Relaxed structures from a DFT study of O on C's site at the Si core of the basal 30° Shockley partial in SiC (P63mc)

They can include metastable forms and reference structures, such as a clean host or a free molecule. Learned potentials proposed many of the starting structures, and made any amorphous part.

The defect in the dipole's cell (C447OSi448), relaxed in r2SCAN:
896
Lattice="19.1785 -20.1684 -0.681 18.2296 20.1684 0.7312 0 0 12.3107" pbc="T T T"
C 20.727 -0.309 0.027
Si 11.869 0.264 0.048
Si 17.151 0.311 0.038
Si 20.829 -2.197 0.141
C 15.4 -0.33 0.091
Si 27.676 0.541 0.115
C 17.262 -17.959 0.186
Si 20.829 -17.333 0.189
C 20.883 -15.443 0.245
C 20.902 -5.351 0.244
Si 19.11 -4.727 0.232
C 19.061 -2.831 0.164
C 24.451 -2.796 0.191
Si 15.496 -2.218 0.197
Si 26.232 -2.137 0.208
C 15.548 -15.435 0.289
Si 19.109 -14.809 0.258
C 19.139 -12.913 0.291
C 24.499 -12.93 0.31
Si 15.582 -12.287 0.33
Si 20.923 -12.29 0.29
C 15.591 -10.402 0.329
C 20.931 -10.398 0.301
Si 17.368 -9.771 0.304
Si 22.713 -9.763 0.32
C 17.363 -7.878 0.286
C 22.708 -7.861 0.315
Si 15.583 -7.259 0.301
Si 20.92 -7.243 0.284
C 15.565 -5.373 0.274
C 26.283 -5.309 0.349
Si 13.784 -4.754 0.314
Si 24.479 -4.695 0.276
C 13.745 -2.861 0.278
Si 10.249 -2.317 0.337
C 13.803 -12.904 0.374
C 10.256 -10.385 0.434
C 26.286 -10.41 0.378
Si 12.036 -9.77 0.382
Si 28.07 -9.779 0.442
C 12.033 -7.888 0.36
Si 10.252 -7.281 0.421
Si 26.286 -7.222 0.383
C 10.249 -5.41 0.423
C 28.066 -7.869 0.462
Si 8.478 -4.782 0.496
Si 29.908 -4.775 0.481
C 8.485 -2.904 0.534
C 29.972 -2.922 0.491
C 31.687 -5.384 0.571
Si 4.994 -2.22 0.646
Si 31.769 -2.225 0.636
Si 8.664 0.248 0.59
C 3.215 -2.843 0.658
C 5.068 -0.327 0.744
C 31.934 -0.321 0.758
Si 30.203 0.246 0.778
Si 3.318 0.312 0.77
Si 35.407 0.318 0.825
C 3.419 2.202 0.867
Si 7.047 2.785 0.934
C 8.845 2.114 0.987
Si 33.733 2.844 0.961
C 7.087 4.682 0.991
Si 5.3 5.335 0.96
Si 7.11 7.855 1.035
C 30.187 2.159 1.075
Si 10.698 5.292 1.119
Si 32.012 5.372 1.084
C 10.69 7.206 1.118
Si 28.477 2.972 1.186
C 28.496 4.831 1.184
C 26.708 7.304 1.245
Si 12.473 7.846 1.201
Si 28.487 7.911 1.184
C 12.466 9.745 1.208
Si 24.924 10.405 1.233
C 24.926 12.286 1.226
Si 12.481 12.899 1.232
C 25 2.264 1.347
C 12.498 4.68 1.257
C 23.181 4.759 1.337
Si 16.079 5.347 1.329
Si 26.709 5.427 1.262
C 16.053 7.243 1.282
C 21.382 7.268 1.314
Si 17.828 7.875 1.305
Si 23.151 7.903 1.291
C 17.818 9.764 1.29
C 23.147 9.782 1.269
Si 14.252 10.38 1.255
Si 19.595 10.4 1.292
C 14.259 12.277 1.271
C 19.602 12.293 1.297
Si 17.826 12.914 1.302
Si 23.156 12.912 1.27
C 17.849 14.804 1.329
C 23.171 14.795 1.298
Si 16.077 15.435 1.324
Si 21.406 15.433 1.331
C 14.343 2.188 1.426
C 19.711 2.217 1.439
Si 12.525 2.783 1.355
Si 17.922 2.837 1.434
Si 23.226 2.87 1.392
C 17.867 4.725 1.363
Si 21.404 5.376 1.351
C 16.124 17.332 1.382
Si 17.914 17.963 1.405
Si 19.817 0.322 1.546
Si 25.122 0.37 1.502
C 17.991 19.858 1.486
C 18.067 -0.321 1.582
C 23.38 -0.29 1.556
Si 14.456 0.298 1.604
C 19.923 -17.959 1.713
Si 18.159 -17.329 1.734
C 16.399 -2.845 1.735
C 21.744 -2.818 1.701
Si 18.157 -2.209 1.691
Si 23.52 -2.176 1.698
C 12.665 -0.352 1.696
C 18.21 -15.439 1.792
Si 16.442 -14.804 1.827
Si 21.789 -14.816 1.793
C 21.816 -12.917 1.826
Si 18.249 -12.289 1.835
Si 23.604 -12.296 1.847
C 18.259 -10.4 1.841
Si 20.038 -9.767 1.837
C 14.695 -7.877 1.85
C 20.032 -7.871 1.824
Si 18.249 -7.251 1.818
C 18.229 -5.363 1.782
C 23.588 -5.332 1.818
Si 16.444 -4.737 1.795
Si 21.789 -4.715 1.777
C 27.231 -2.727 1.807
Si 12.83 -2.233 1.809
C 16.469 -12.911 1.859
Si 12.922 -12.269 1.923
C 12.927 -10.392 1.912
C 23.609 -10.398 1.865
Si 14.702 -9.768 1.871
Si 25.393 -9.765 1.908
C 25.389 -7.852 1.913
Si 12.914 -7.263 1.887
Si 23.6 -7.23 1.857
C 12.895 -5.376 1.87
Si 11.114 -4.755 1.945
Si 27.192 -4.674 1.892
Si 9.363 -9.768 1.981
C 9.361 -7.893 1.966
Si 7.587 -7.272 2.025
Si 28.966 -7.241 2.018
C 7.596 -5.397 2.045
C 28.979 -5.336 2.021
C 11.068 -2.83 1.951
Si 29.106 -2.346 2.007
O 29.648 -0.788 1.957
Si 5.836 -4.747 2.103
Si 32.572 -4.73 2.139
Si 7.663 -2.258 2.115
C 5.873 -2.854 2.159
C 32.611 -2.827 2.202
Si 2.341 -2.208 2.207
Si 34.413 -2.201 2.247
C 7.823 -0.367 2.193
C 2.41 -0.313 2.286
Si 0.656 0.319 2.307
Si 6.021 0.287 2.273
C 34.487 -0.305 2.352
Si 32.715 0.331 2.374
C 6.121 2.174 2.44
Si 4.339 2.819 2.424
C 32.831 2.22 2.494
C 4.391 4.712 2.483
Si 27.793 0.639 2.636
Si 9.78 2.724 2.617
Si 31.079 2.855 2.595
C 9.79 4.642 2.622
C 31.117 4.75 2.627
Si 7.999 5.305 2.555
C 8.006 7.217 2.579
Si 9.792 7.842 2.647
C 27.584 2.473 2.744
Si 29.367 5.434 2.713
C 29.375 7.309 2.716
C 9.786 9.747 2.671
Si 11.57 10.382 2.737
C 25.81 4.824 2.82
Si 13.396 5.325 2.798
C 13.376 7.226 2.757
C 24.036 7.297 2.83
Si 15.155 7.862 2.809
Si 25.813 7.914 2.787
C 15.144 9.754 2.803
C 20.484 9.773 2.831
C 25.813 9.787 2.764
Si 16.925 10.393 2.826
Si 22.26 10.407 2.813
C 11.571 12.288 2.758
C 16.93 12.29 2.836
C 22.265 12.294 2.812
Si 15.151 12.911 2.82
Si 20.493 12.917 2.837
C 15.172 14.805 2.846
C 11.607 2.134 2.897
C 22.359 2.233 2.948
Si 25.831 2.955 2.854
C 15.193 4.711 2.869
C 20.528 4.738 2.903
Si 18.746 5.361 2.895
Si 24.044 5.415 2.859
C 18.721 7.255 2.852
Si 20.492 7.887 2.85
C 20.513 14.803 2.864
Si 18.744 15.436 2.878
C 18.788 17.33 2.933
C 17.041 2.205 2.982
Si 15.242 2.822 2.954
Si 20.58 2.849 2.965
C 15.409 -0.334 3.136
C 20.71 -0.309 3.104
C 26.111 -0.219 3.053
Si 17.156 0.31 3.095
Si 22.459 0.338 3.065
C 19.058 -2.832 3.243
Si 20.824 -2.197 3.218
C 17.258 -17.955 3.261
Si 20.83 -17.333 3.264
C 20.884 -15.442 3.322
Si 19.109 -14.809 3.335
C 15.565 -5.374 3.349
C 20.9 -5.352 3.321
Si 19.109 -4.727 3.31
C 13.746 -2.865 3.335
C 24.473 -2.777 3.264
Si 15.496 -2.222 3.261
Si 26.272 -2.103 3.29
Si 11.793 0.254 3.297
C 15.546 -15.431 3.365
C 19.138 -12.913 3.368
C 24.497 -12.926 3.387
Si 15.583 -12.285 3.406
Si 20.923 -12.29 3.367
C 15.592 -10.4 3.403
C 20.931 -10.398 3.378
Si 17.369 -9.77 3.38
Si 22.713 -9.764 3.398
C 12.033 -7.887 3.438
C 17.363 -7.877 3.362
C 22.707 -7.862 3.391
Si 15.584 -7.258 3.379
Si 20.92 -7.243 3.361
C 26.287 -5.305 3.427
Si 13.785 -4.756 3.387
Si 24.488 -4.685 3.352
C 13.803 -12.898 3.451
C 10.255 -10.379 3.513
C 26.287 -10.408 3.456
Si 12.036 -9.768 3.458
Si 28.07 -9.777 3.52
C 28.067 -7.865 3.541
Si 10.252 -7.282 3.489
Si 26.286 -7.218 3.461
C 10.248 -5.412 3.494
Si 8.475 -4.788 3.585
Si 29.884 -4.718 3.609
C 8.473 -2.915 3.645
Si 10.229 -2.315 3.598
C 31.664 -5.356 3.655
C 3.215 -2.842 3.729
C 29.898 -2.814 3.654
Si 4.995 -2.22 3.714
Si 31.691 -2.161 3.732
C 5.077 -0.326 3.787
Si 3.322 0.312 3.827
Si 8.592 0.262 3.839
C 31.694 -0.249 3.867
Si 35.399 0.323 3.896
C 3.422 2.202 3.942
Si 29.858 0.491 4.035
Si 7.033 2.801 4.019
Si 33.727 2.849 4.036
Si 5.297 5.341 4.038
C 8.81 2.137 4.083
C 7.08 4.693 4.071
Si 7.109 7.856 4.113
C 10.218 -0.505 4.16
C 30.178 2.332 4.161
Si 10.7 5.292 4.193
Si 32.012 5.38 4.16
C 10.69 7.206 4.195
Si 28.45 3.009 4.264
C 12.504 4.685 4.329
C 28.474 4.861 4.275
Si 26.698 5.445 4.339
C 26.702 7.318 4.323
Si 12.473 7.847 4.279
Si 28.484 7.918 4.264
C 12.465 9.747 4.287
C 23.147 9.784 4.349
Si 14.248 10.386 4.333
Si 24.924 10.407 4.311
C 14.251 12.288 4.349
C 24.927 12.288 4.303
Si 12.469 12.916 4.312
Si 23.156 12.913 4.346
C 24.992 2.273 4.417
Si 12.539 2.794 4.426
C 17.866 4.724 4.442
C 23.178 4.762 4.414
Si 16.077 5.346 4.408
Si 21.402 5.378 4.43
C 16.052 7.242 4.361
C 21.381 7.269 4.393
Si 17.827 7.875 4.383
Si 23.15 7.906 4.37
C 17.817 9.765 4.368
Si 19.595 10.401 4.371
C 19.601 12.294 4.375
Si 17.824 12.916 4.38
C 17.847 14.806 4.407
C 23.171 14.795 4.371
Si 16.074 15.439 4.4
Si 21.406 15.433 4.406
Si 25.118 0.379 4.534
C 14.36 2.19 4.498
C 19.708 2.216 4.519
Si 17.919 2.835 4.513
Si 23.221 2.873 4.467
C 16.12 17.335 4.456
Si 17.91 17.965 4.48
C 23.37 -0.286 4.607
Si 19.805 0.321 4.625
C 17.984 19.861 4.561
C 18.048 -0.32 4.662
Si 14.541 0.297 4.666
C 19.925 -17.959 4.789
Si 18.159 -17.329 4.808
C 16.388 -2.841 4.814
C 21.744 -2.818 4.773
Si 18.149 -2.208 4.768
Si 23.517 -2.171 4.766
C 12.85 -0.366 4.753
C 18.21 -15.438 4.869
Si 16.441 -14.803 4.904
Si 21.786 -14.812 4.871
C 16.467 -12.909 4.937
C 21.815 -12.914 4.904
Si 18.249 -12.288 4.913
Si 23.604 -12.296 4.925
C 18.259 -10.4 4.918
C 23.609 -10.398 4.943
Si 14.708 -9.772 4.949
Si 20.038 -9.767 4.915
C 14.707 -7.89 4.927
C 20.031 -7.871 4.901
Si 18.247 -7.251 4.895
Si 23.6 -7.23 4.932
C 12.929 -5.416 4.947
C 18.225 -5.362 4.86
C 23.588 -5.333 4.89
Si 16.439 -4.736 4.873
Si 21.789 -4.715 4.852
C 27.194 -2.733 4.902
Si 12.876 -2.26 4.883
Si 12.924 -12.265 5.003
C 12.929 -10.389 4.991
Si 25.393 -9.764 4.985
C 9.364 -7.884 5.045
C 25.389 -7.851 4.989
Si 12.931 -7.283 4.965
Si 11.154 -4.835 5.02
Si 27.187 -4.662 4.976
C 11.169 -3.006 5.021
Si 9.364 -9.763 5.061
Si 7.586 -7.273 5.104
Si 28.963 -7.235 5.099
C 7.588 -5.401 5.126
C 28.968 -5.333 5.113
Si 5.826 -4.753 5.181
Si 32.572 -4.715 5.21
C 5.841 -2.868 5.238
Si 7.6 -2.25 5.197
Si 29.006 -2.143 5.204
C 32.61 -2.811 5.259
Si 2.347 -2.207 5.283
Si 34.409 -2.194 5.313
C 7.612 -0.357 5.293
C 2.428 -0.312 5.36
C 34.473 -0.298 5.404
Si 0.662 0.318 5.379
Si 5.925 0.303 5.363
Si 32.699 0.346 5.422
C 6.097 2.188 5.52
Si 4.329 2.831 5.503
C 29.13 -0.266 5.581
C 32.827 2.233 5.568
C 4.385 4.72 5.561
Si 8.001 5.307 5.632
Si 9.799 2.737 5.685
Si 31.086 2.899 5.671
C 9.796 4.649 5.699
C 31.123 4.78 5.716
C 8.007 7.218 5.657
Si 9.793 7.843 5.725
C 9.787 9.748 5.749
C 27.583 2.388 5.805
Si 29.369 5.448 5.791
C 13.375 7.225 5.835
C 29.376 7.318 5.796
C 25.813 9.79 5.845
Si 11.569 10.386 5.815
C 11.568 12.294 5.837
C 10.243 -0.514 5.9
Si 25.831 2.941 5.926
C 25.817 4.811 5.897
Si 13.394 5.322 5.88
Si 24.047 5.409 5.937
C 18.721 7.255 5.93
C 24.039 7.293 5.908
Si 15.154 7.862 5.886
Si 20.493 7.887 5.929
Si 25.813 7.917 5.867
C 15.143 9.756 5.879
C 20.485 9.773 5.909
Si 16.924 10.394 5.903
Si 22.26 10.408 5.891
C 16.928 12.292 5.913
C 22.266 12.296 5.89
Si 15.148 12.916 5.897
Si 20.493 12.918 5.914
C 15.169 14.81 5.922
C 20.514 14.805 5.941
C 11.638 2.153 5.956
C 22.362 2.233 6.027
Si 15.239 2.821 6.035
Si 20.581 2.848 6.043
C 15.191 4.71 5.95
C 20.528 4.737 5.981
Si 18.747 5.361 5.973
Si 18.745 15.438 5.954
C 18.79 17.333 6.008
C 25.938 -0.282 6.085
Si 22.464 0.337 6.134
C 17.039 2.206 6.065
C 15.401 -0.33 6.247
C 20.714 -0.311 6.178
Si 11.87 0.264 6.204
Si 17.152 0.311 6.194
Si 27.57 0.566 6.183
C 17.258 -17.955 6.336
Si 20.829 -17.332 6.342
C 19.058 -2.833 6.318
C 24.433 -2.801 6.346
Si 20.825 -2.199 6.294
C 15.547 -15.431 6.444
C 20.883 -15.442 6.399
Si 19.109 -14.808 6.412
C 19.138 -12.913 6.446
Si 20.923 -12.29 6.445
C 17.363 -7.877 6.441
Si 20.92 -7.243 6.438
C 15.565 -5.373 6.43
C 20.9 -5.352 6.398
Si 19.109 -4.728 6.386
Si 24.474 -4.697 6.432
C 13.745 -2.861 6.434
Si 15.496 -2.218 6.352
Si 26.206 -2.136 6.359
C 13.805 -12.893 6.534
C 24.499 -12.929 6.465
Si 15.584 -12.283 6.487
C 15.593 -10.399 6.484
C 20.931 -10.398 6.456
C 26.286 -10.409 6.533
Si 12.036 -9.77 6.539
Si 17.369 -9.769 6.459
Si 22.713 -9.763 6.475
C 12.033 -7.888 6.516
C 22.707 -7.861 6.468
Si 15.584 -7.258 6.457
Si 26.284 -7.217 6.539
C 26.28 -5.304 6.507
Si 13.784 -4.754 6.47
Si 10.249 -2.317 6.493
C 10.255 -10.382 6.593
Si 28.069 -9.776 6.597
C 28.065 -7.865 6.619
Si 10.252 -7.281 6.577
C 10.249 -5.41 6.579
C 31.67 -5.352 6.729
Si 8.478 -4.782 6.652
Si 29.892 -4.704 6.677
C 8.485 -2.904 6.689
C 29.933 -2.807 6.727
Si 8.664 0.248 6.745
C 3.215 -2.843 6.811
Si 4.994 -2.22 6.8
Si 31.743 -2.188 6.815
C 5.068 -0.327 6.897
Si 3.318 0.313 6.922
C 31.866 -0.294 6.97
Si 35.394 0.323 6.964
C 3.419 2.203 7.021
Si 30.135 0.346 7.073
C 8.845 2.114 7.142
Si 7.047 2.786 7.089
Si 33.729 2.848 7.111
C 7.087 4.683 7.147
Si 5.3 5.336 7.115
C 30.196 2.249 7.202
Si 32.016 5.388 7.243
Si 7.11 7.856 7.191
Si 28.476 2.979 7.325
C 28.487 4.836 7.34
Si 10.698 5.292 7.274
C 10.69 7.206 7.274
Si 28.485 7.915 7.344
C 12.498 4.68 7.413
Si 26.707 5.43 7.415
C 16.053 7.244 7.437
C 26.706 7.306 7.399
Si 12.473 7.848 7.356
Si 23.152 7.902 7.448
C 12.464 9.748 7.363
C 17.817 9.765 7.445
C 23.148 9.781 7.426
Si 14.248 10.387 7.41
Si 19.595 10.401 7.448
Si 24.924 10.406 7.391
C 14.251 12.288 7.426
C 24.926 12.286 7.382
Si 12.471 12.92 7.388
Si 23.156 12.912 7.426
C 25 2.257 7.499
Si 12.525 2.783 7.51
Si 23.226 2.868 7.548
C 17.867 4.725 7.519
C 23.182 4.757 7.493
Si 16.079 5.347 7.485
Si 21.404 5.375 7.508
C 21.383 7.267 7.47
Si 17.828 7.876 7.46
C 19.601 12.294 7.452
Si 17.824 12.916 7.457
C 17.847 14.807 7.483
C 23.171 14.795 7.453
Si 16.074 15.441 7.475
Si 21.406 15.433 7.486
C 16.119 17.338 7.527
Si 25.075 0.356 7.629
C 14.343 2.188 7.581
C 19.712 2.216 7.597
Si 17.922 2.836 7.591
Si 17.911 17.965 7.553
C 17.982 19.861 7.63
C 18.068 -0.321 7.739
C 23.347 -0.297 7.705
Si 19.817 0.321 7.705
Si 18.157 -2.209 7.846
Si 14.456 0.298 7.76
C 19.924 -17.959 7.865
Si 18.16 -17.328 7.884
C 18.211 -15.439 7.946
Si 21.788 -14.816 7.948
C 18.229 -5.363 7.938
Si 21.784 -4.718 7.932
C 16.399 -2.845 7.891
C 21.734 -2.823 7.856
Si 23.504 -2.182 7.852
C 12.666 -0.352 7.851
Si 16.443 -14.804 7.982
C 16.469 -12.911 8.015
C 21.816 -12.917 7.981
Si 18.25 -12.289 7.991
Si 23.604 -12.296 8.002
C 18.259 -10.4 7.996
C 23.608 -10.399 8.02
Si 14.702 -9.769 8.027
Si 20.038 -9.767 7.993
C 14.695 -7.878 8.006
C 20.032 -7.871 7.979
Si 12.913 -7.263 8.043
Si 18.249 -7.251 7.973
Si 23.598 -7.232 8.012
C 12.895 -5.377 8.025
C 23.583 -5.337 7.973
Si 16.445 -4.738 7.951
Si 27.19 -4.66 8.05
C 27.205 -2.724 7.968
Si 12.831 -2.233 7.965
Si 12.922 -12.272 8.083
C 12.926 -10.395 8.07
Si 9.362 -9.769 8.139
Si 25.392 -9.765 8.062
C 9.36 -7.893 8.122
C 25.386 -7.854 8.067
Si 11.114 -4.755 8.101
C 11.068 -2.83 8.107
Si 7.587 -7.272 8.181
Si 28.963 -7.235 8.173
C 7.596 -5.397 8.201
C 28.973 -5.328 8.183
Si 5.836 -4.747 8.258
Si 32.579 -4.727 8.291
C 5.872 -2.854 8.314
C 32.629 -2.829 8.349
Si 7.662 -2.258 8.271
Si 29.049 -2.162 8.271
C 7.822 -0.366 8.348
Si 2.342 -2.208 8.359
Si 34.427 -2.202 8.397
C 2.412 -0.313 8.436
Si 6.02 0.287 8.427
C 34.516 -0.307 8.499
Si 0.658 0.319 8.453
Si 32.76 0.329 8.53
Si 27.635 0.555 8.533
C 29.271 -0.299 8.604
C 6.121 2.174 8.595
C 32.841 2.22 8.648
Si 4.338 2.818 8.579
C 4.39 4.711 8.638
Si 31.09 2.863 8.737
Si 7.999 5.305 8.71
C 8.006 7.217 8.735
Si 9.78 2.724 8.773
C 9.79 4.642 8.777
C 31.122 4.752 8.786
Si 9.792 7.842 8.802
C 9.787 9.746 8.825
C 27.622 2.372 8.894
Si 29.366 5.419 8.872
C 13.376 7.226 8.911
C 29.374 7.298 8.874
Si 25.817 7.908 8.945
C 25.813 9.782 8.922
Si 11.569 10.385 8.891
C 11.568 12.293 8.912
Si 25.855 2.922 9.007
C 15.193 4.711 9.024
C 25.828 4.796 8.973
Si 13.396 5.325 8.953
Si 24.055 5.401 9.015
C 18.722 7.255 9.007
C 24.042 7.286 8.985
Si 15.155 7.863 8.963
Si 20.494 7.886 9.006
C 15.144 9.756 8.956
C 20.485 9.772 8.986
Si 16.925 10.393 8.981
Si 22.26 10.405 8.969
C 16.931 12.29 8.991
C 22.265 12.294 8.967
Si 15.152 12.913 8.975
Si 20.493 12.917 8.991
C 15.176 14.805 9
C 20.513 14.803 9.018
Si 18.745 15.437 9.031
C 11.607 2.134 9.052
C 17.042 2.205 9.138
C 22.365 2.231 9.108
Si 15.242 2.822 9.109
Si 20.583 2.848 9.122
C 20.53 4.736 9.059
Si 18.748 5.36 9.051
C 18.789 17.331 9.082
C 26.064 -0.248 9.184
Si 22.465 0.336 9.229
C 15.409 -0.334 9.292
C 20.715 -0.31 9.267
Si 17.157 0.31 9.252
C 17.267 -17.957 9.415
Si 20.829 -17.334 9.419
C 19.057 -2.832 9.4
C 24.452 -2.79 9.421
Si 15.496 -2.222 9.417
Si 20.823 -2.198 9.377
Si 26.24 -2.123 9.439
C 15.55 -15.434 9.521
C 20.883 -15.444 9.477
Si 19.109 -14.81 9.49
C 19.139 -12.914 9.524
C 24.496 -12.927 9.543
Si 20.923 -12.291 9.522
C 20.931 -10.399 9.534
Si 17.368 -9.771 9.536
C 17.363 -7.878 9.518
C 22.706 -7.863 9.548
Si 15.584 -7.259 9.534
Si 20.919 -7.244 9.517
C 15.566 -5.374 9.505
C 20.899 -5.353 9.479
Si 13.785 -4.756 9.542
Si 19.108 -4.727 9.466
Si 24.481 -4.693 9.508
C 13.746 -2.866 9.49
Si 11.793 0.254 9.452
C 13.803 -12.908 9.611
Si 15.582 -12.289 9.563
C 15.591 -10.404 9.559
C 26.285 -10.411 9.61
Si 12.035 -9.771 9.614
Si 22.713 -9.765 9.553
C 12.033 -7.889 9.593
Si 10.252 -7.283 9.645
Si 26.284 -7.221 9.613
C 10.248 -5.412 9.649
C 26.282 -5.308 9.58
C 10.255 -10.385 9.669
Si 28.068 -9.781 9.672
C 28.063 -7.873 9.69
Si 8.475 -4.788 9.74
C 31.673 -5.363 9.806
Si 29.893 -4.719 9.751
C 8.473 -2.915 9.8
C 29.938 -2.822 9.804
Si 10.229 -2.315 9.753
C 3.214 -2.842 9.883
Si 4.995 -2.22 9.869
Si 31.751 -2.197 9.896
C 5.076 -0.326 9.942
Si 3.321 0.311 9.981
Si 8.591 0.262 9.994
Si 35.429 0.321 10.046
C 31.865 -0.301 10.056
Si 30.106 0.343 10.133
C 3.421 2.201 10.096
C 8.81 2.137 10.238
Si 7.033 2.801 10.174
Si 33.737 2.848 10.189
C 7.079 4.692 10.226
Si 5.296 5.34 10.193
C 10.217 -0.505 10.315
C 30.206 2.23 10.282
Si 10.7 5.292 10.348
Si 32.013 5.366 10.319
C 10.69 7.206 10.35
Si 7.109 7.854 10.268
Si 28.476 2.916 10.423
C 28.484 4.796 10.425
Si 12.473 7.846 10.433
Si 28.486 7.91 10.419
C 12.465 9.746 10.44
C 12.504 4.685 10.484
Si 26.713 5.416 10.494
C 16.053 7.242 10.515
C 21.385 7.266 10.548
C 26.709 7.297 10.477
Si 17.828 7.874 10.538
Si 23.154 7.899 10.525
C 17.818 9.763 10.522
C 23.148 9.78 10.503
Si 14.249 10.384 10.488
Si 19.596 10.399 10.525
Si 24.925 10.404 10.466
C 14.254 12.284 10.504
C 19.602 12.293 10.53
C 24.927 12.286 10.458
Si 12.472 12.912 10.466
Si 17.827 12.914 10.534
Si 23.156 12.912 10.501
C 23.171 14.795 10.526
C 25.012 2.265 10.577
Si 12.538 2.794 10.581
Si 23.234 2.867 10.624
C 17.866 4.724 10.597
C 23.186 4.755 10.57
Si 16.078 5.346 10.562
Si 21.407 5.374 10.585
C 17.852 14.803 10.561
Si 16.082 15.434 10.553
Si 21.406 15.433 10.561
C 16.135 17.33 10.606
Si 17.921 17.963 10.632
Si 25.157 0.377 10.708
C 14.359 2.19 10.653
C 19.709 2.215 10.675
Si 17.92 2.834 10.669
C 18.005 19.858 10.712
C 18.051 -0.319 10.82
C 23.399 -0.287 10.776
Si 14.54 0.297 10.822
Si 19.809 0.321 10.785
C 19.927 -17.961 10.946
C 21.745 -2.818 10.932
Si 18.15 -2.208 10.925
Si 23.52 -2.174 10.927
C 12.849 -0.366 10.908
Si 18.161 -17.331 10.966
C 18.212 -15.441 11.025
Si 21.785 -14.813 11.027
C 18.226 -5.362 11.017
C 23.587 -5.335 11.048
Si 16.44 -4.736 11.029
Si 21.789 -4.715 11.009
C 16.389 -2.841 10.97
C 27.199 -2.743 11.047
Si 12.876 -2.26 11.039
Si 16.443 -14.806 11.061
C 16.469 -12.912 11.093
C 21.815 -12.915 11.059
Si 18.25 -12.29 11.069
Si 23.603 -12.297 11.081
C 12.927 -10.394 11.146
C 18.258 -10.401 11.074
C 23.608 -10.399 11.099
Si 14.706 -9.775 11.104
Si 20.038 -9.768 11.071
Si 25.393 -9.766 11.14
C 14.706 -7.892 11.083
C 20.031 -7.871 11.058
C 25.389 -7.853 11.144
Si 12.93 -7.283 11.12
Si 18.247 -7.251 11.051
Si 23.599 -7.232 11.089
C 12.929 -5.416 11.102
Si 27.188 -4.674 11.125
Si 12.922 -12.273 11.157
Si 9.364 -9.766 11.215
C 9.363 -7.886 11.2
Si 28.961 -7.253 11.242
C 28.967 -5.362 11.245
Si 11.155 -4.835 11.175
C 11.168 -3.006 11.176
Si 7.586 -7.274 11.259
C 7.588 -5.401 11.281
Si 5.826 -4.753 11.336
Si 29.027 -2.184 11.327
Si 32.589 -4.742 11.364
C 5.84 -2.868 11.394
C 32.652 -2.848 11.416
Si 2.349 -2.208 11.44
Si 7.599 -2.25 11.352
C 7.611 -0.357 11.448
Si 34.44 -2.207 11.47
C 2.431 -0.313 11.518
Si 0.667 0.316 11.538
Si 5.924 0.303 11.519
C 29.169 -0.293 11.616
C 34.546 -0.313 11.564
Si 32.805 0.326 11.578
C 6.096 2.187 11.675
C 32.851 2.215 11.723
Si 4.328 2.83 11.659
C 4.384 4.719 11.716
Si 9.798 2.737 11.84
Si 31.093 2.834 11.821
Si 8.001 5.306 11.787
C 8.006 7.217 11.813
C 9.796 4.649 11.854
C 31.119 4.731 11.871
Si 29.369 5.42 11.939
C 29.377 7.298 11.946
Si 9.792 7.841 11.88
C 9.786 9.746 11.903
C 27.605 2.349 11.987
Si 13.394 5.322 12.034
C 13.375 7.224 11.99
Si 15.154 7.86 12.041
Si 25.818 7.909 12.02
C 15.145 9.752 12.033
C 25.815 9.784 11.998
Si 11.57 10.38 11.968
Si 22.26 10.407 12.045
C 11.57 12.285 11.99
C 22.266 12.295 12.044
C 10.243 -0.514 12.055
C 11.638 2.153 12.111
Si 25.851 2.924 12.091
C 15.191 4.71 12.105
C 20.53 4.736 12.135
C 25.827 4.797 12.054
Si 18.748 5.36 12.127
Si 24.055 5.402 12.094
C 18.722 7.255 12.084
C 24.043 7.287 12.064
Si 20.493 7.886 12.083
C 20.485 9.772 12.064
Si 16.926 10.39 12.058
C 16.933 12.286 12.068
Si 15.156 12.907 12.052
Si 20.494 12.917 12.069
C 15.184 14.797 12.077
C 20.515 14.804 12.097
Si 18.746 15.437 12.111
C 17.039 2.206 12.22
C 22.367 2.232 12.182
Si 15.238 2.821 12.19
Si 20.585 2.847 12.198
C 18.792 17.332 12.166
C 26.02 -0.267 12.285
Si 22.483 0.338 12.297
